Relaxed structures: P-6m2 NbN(10-10) on I41md NbAs(103)

10 cells of NbN(10-10) on 3 of NbAs(103), with [1-213] along [3-1-1]; the film is strained by −1.6% and −2.7% in the plane and +1.2% along its normal. The learned potential PET-MAD placed the film on the substrate, for up to three pairs of terminations. DFT then relaxed up to 6 Å on each side of the interface, with the rest of the substrate held and the rest of the film rigid, and the same atoms of each slab alone.

The interface (30 As, 50 N and 80 Nb atoms), relaxed in r2SCAN+rVV10:
160
Lattice="1.7268 7.8209 0 -10.3606 0 0 0 0 38.4" pbc="T T F"
As -6.908 2.662 7.093
As -3.454 2.662 7.093
As 0 2.662 7.093
Nb -8.634 4.562 7.402
Nb -5.18 4.562 7.402
Nb -1.727 4.562 7.402
Nb -6.908 0.245 7.689
Nb -3.454 0.245 7.689
Nb -0.001 0.245 7.689
As -6.906 6.281 8.12
As -3.453 6.281 8.12
As 0.001 6.281 8.12
Nb -8.634 2.436 9.268
Nb -5.18 2.436 9.268
Nb -1.727 2.436 9.268
As -6.909 0.558 10.143
As -3.456 0.558 10.143
As -0.002 0.558 10.143
Nb -8.634 5.706 10.067
Nb -5.181 5.706 10.067
Nb -1.727 5.706 10.067
As -6.908 3.817 10.73
As -3.454 3.817 10.73
As 0 3.817 10.73
Nb -8.634 0.084 12.029
Nb -5.18 0.084 12.029
Nb -1.727 0.084 12.029
Nb -8.634 3.423 12.675
Nb -5.18 3.423 12.675
Nb -1.727 3.423 12.675
As -8.634 6.041 12.685
As -5.18 6.041 12.685
As -1.727 6.041 12.685
As -6.907 1.559 13.332
As -3.454 1.559 13.332
As 0 1.559 13.332
Nb -6.911 5.646 14.645
Nb -3.455 5.645 14.633
Nb 0.007 5.651 14.664
As -1.701 3.748 15.235
As -5.155 3.754 15.203
Nb -8.658 1.148 15.265
Nb -5.175 1.108 15.271
Nb -1.725 1.108 15.273
As -8.652 3.764 15.255
As -5.212 7.132 15.989
As -1.726 7.087 16.028
As -8.617 7.092 16.053
Nb -6.852 3.34 17.105
Nb -3.416 3.262 17.107
Nb -0.05 3.266 17.201
As -8.585 1.535 17.815
As -5.177 1.555 17.832
As -1.736 1.424 17.858
Nb 0.032 6.644 18.039
Nb -3.543 6.822 18.031
As -5.132 4.912 18.149
Nb -6.909 6.756 18.244
As -8.58 4.746 18.402
As -1.837 4.92 18.366
N -3.725 7.18 20.147
N -9.426 0.104 20.194
N -8.605 4.116 20.242
N -6.254 5.722 20.232
N 0.169 6.454 20.183
N -7.025 1.786 20.334
N -0.633 2.55 20.312
N -2.184 4.822 20.264
N -3.068 0.986 20.383
N -4.608 3.29 20.378
Nb -1.092 0.588 20.916
Nb -5.057 1.36 20.931
Nb -9.027 2.111 20.912
Nb -4.203 5.259 20.942
Nb -1.771 6.857 20.95
Nb -5.723 7.632 20.933
Nb -2.654 2.879 21.003
Nb -6.595 3.678 20.971
Nb -0.225 4.464 20.995
Nb -8.17 6.072 20.996
N -4.287 0.175 22.683
N -8.255 0.966 22.672
N -1.851 1.743 22.708
N -5.834 2.53 22.706
N 0.566 3.312 22.679
N -3.412 4.101 22.695
N -7.384 4.881 22.682
N -0.995 5.659 22.676
N -4.963 6.439 22.661
N 1.417 7.229 22.673
Nb 0.129 1.357 23.545
Nb -7.816 2.919 23.549
Nb -2.984 6.05 23.548
Nb -0.567 7.614 23.55
Nb -6.265 0.575 23.553
Nb -3.845 2.138 23.562
Nb -1.422 3.705 23.562
Nb -5.395 4.489 23.553
Nb 0.99 5.268 23.558
Nb -6.951 6.835 23.553
N -9.457 0.184 25.27
N -3.068 0.966 25.27
N -7.039 1.748 25.27
N -0.65 2.53 25.27
N -4.622 3.312 25.27
N -8.593 4.094 25.27
N -2.204 4.877 25.27
N -6.176 5.659 25.27
N 0.213 6.441 25.27
N -3.758 7.223 25.27
Nb -1.085 0.574 26.141
Nb -5.056 1.356 26.141
Nb -9.028 2.138 26.141
Nb -2.639 2.92 26.141
Nb -6.61 3.702 26.141
Nb -0.221 4.485 26.141
Nb -4.193 5.267 26.141
Nb -8.165 6.049 26.141
Nb -1.776 6.831 26.141
Nb -5.747 7.613 26.141
N -4.28 0.183 27.858
N -8.251 0.965 27.858
N -1.862 1.747 27.858
N -5.834 2.529 27.858
N 0.555 3.311 27.858
N -3.417 4.093 27.858
N -7.388 4.875 27.858
N -0.999 5.658 27.858
N -4.971 6.44 27.858
N 1.418 7.222 27.858
Nb -6.265 0.573 28.733
Nb 0.124 1.355 28.733
Nb -3.848 2.138 28.733
Nb -7.819 2.92 28.733
Nb -1.43 3.702 28.733
Nb -5.402 4.484 28.733
Nb 0.987 5.266 28.733
Nb -2.984 6.048 28.733
Nb -6.956 6.83 28.733
Nb -0.567 7.612 28.733
N -9.459 0.183 30.42
N -3.07 0.965 30.42
N -7.042 1.747 30.42
N -0.652 2.529 30.42
N -4.624 3.311 30.42
N -8.596 4.094 30.42
N -2.207 4.875 30.42
N -6.178 5.658 30.42
N 0.211 6.44 30.42
N -3.761 7.222 30.42
Nb -1.083 0.576 31.314
Nb -5.055 1.358 31.314
Nb -9.026 2.14 31.314
Nb -2.637 2.923 31.314
Nb -6.609 3.705 31.314
Nb -0.22 4.487 31.314
Nb -4.191 5.269 31.314
Nb -8.163 6.051 31.314
Nb -1.774 6.833 31.314
Nb -5.745 7.615 31.314

The strained slab of P-6m2 NbN(10-10) alone (50 N and 50 Nb atoms), relaxed in r2SCAN+rVV10:
100
Lattice="1.7268 7.8209 0 -10.3606 0 0 0 0 25.6" pbc="T T F"
N -9.479 0.172 7.29
N -3.09 0.955 7.289
N -7.062 1.737 7.289
N -0.673 2.519 7.289
N -4.644 3.301 7.289
N -8.616 4.083 7.29
N -2.228 4.865 7.288
N -6.199 5.647 7.29
N 0.191 6.429 7.29
N -3.781 7.211 7.288
Nb -1.104 0.566 7.921
Nb -5.076 1.348 7.92
Nb -9.047 2.13 7.921
Nb -2.659 2.912 7.921
Nb -6.63 3.694 7.922
Nb -0.241 4.477 7.921
Nb -4.213 5.258 7.921
Nb -8.184 6.04 7.921
Nb -1.795 6.823 7.922
Nb -5.767 7.605 7.922
N -4.296 0.172 9.684
N -8.268 0.954 9.684
N -1.879 1.736 9.685
N -5.851 2.519 9.684
N 0.539 3.301 9.684
N -3.433 4.083 9.684
N -7.405 4.864 9.684
N -1.015 5.646 9.685
N -4.987 6.429 9.684
N 1.403 7.211 9.684
Nb -6.282 0.563 10.55
Nb 0.107 1.345 10.55
Nb -3.864 2.127 10.55
Nb -7.836 2.909 10.55
Nb -1.447 3.691 10.55
Nb -5.418 4.473 10.551
Nb 0.971 5.256 10.551
Nb -3.001 6.038 10.55
Nb -6.972 6.82 10.55
Nb -0.583 7.602 10.55
N -9.476 0.174 12.269
N -3.086 0.956 12.269
N -7.058 1.738 12.269
N -0.669 2.52 12.269
N -4.641 3.303 12.269
N -8.612 4.085 12.269
N -2.223 4.867 12.269
N -6.195 5.649 12.269
N 0.194 6.431 12.269
N -3.777 7.213 12.269
Nb -1.104 0.564 13.139
Nb -5.075 1.346 13.139
Nb -9.047 2.128 13.139
Nb -2.658 2.911 13.139
Nb -6.629 3.693 13.139
Nb -0.24 4.475 13.139
Nb -4.212 5.257 13.139
Nb -8.183 6.039 13.139
Nb -1.794 6.821 13.139
Nb -5.766 7.603 13.139
N -4.299 0.173 14.856
N -8.27 0.955 14.856
N -1.881 1.737 14.856
N -5.853 2.519 14.856
N 0.536 3.301 14.856
N -3.435 4.083 14.856
N -7.407 4.866 14.856
N -1.018 5.648 14.856
N -4.989 6.43 14.856
N 1.4 7.212 14.856
Nb -6.284 0.564 15.731
Nb 0.105 1.346 15.731
Nb -3.867 2.128 15.731
Nb -7.838 2.91 15.731
Nb -1.449 3.692 15.731
Nb -5.421 4.474 15.731
Nb 0.968 5.256 15.731
Nb -3.003 6.038 15.731
Nb -6.975 6.82 15.731
Nb -0.586 7.602 15.731
N -9.478 0.173 17.418
N -3.089 0.955 17.418
N -7.06 1.737 17.418
N -0.671 2.519 17.418
N -4.643 3.302 17.418
N -8.614 4.084 17.418
N -2.225 4.866 17.418
N -6.197 5.648 17.418
N 0.192 6.43 17.418
N -3.779 7.212 17.418
Nb -1.102 0.567 18.312
Nb -5.073 1.349 18.312
Nb -9.045 2.131 18.312
Nb -2.656 2.913 18.312
Nb -6.628 3.695 18.312
Nb -0.238 4.477 18.312
Nb -4.21 5.259 18.312
Nb -8.182 6.041 18.312
Nb -1.793 6.823 18.312
Nb -5.764 7.605 18.312
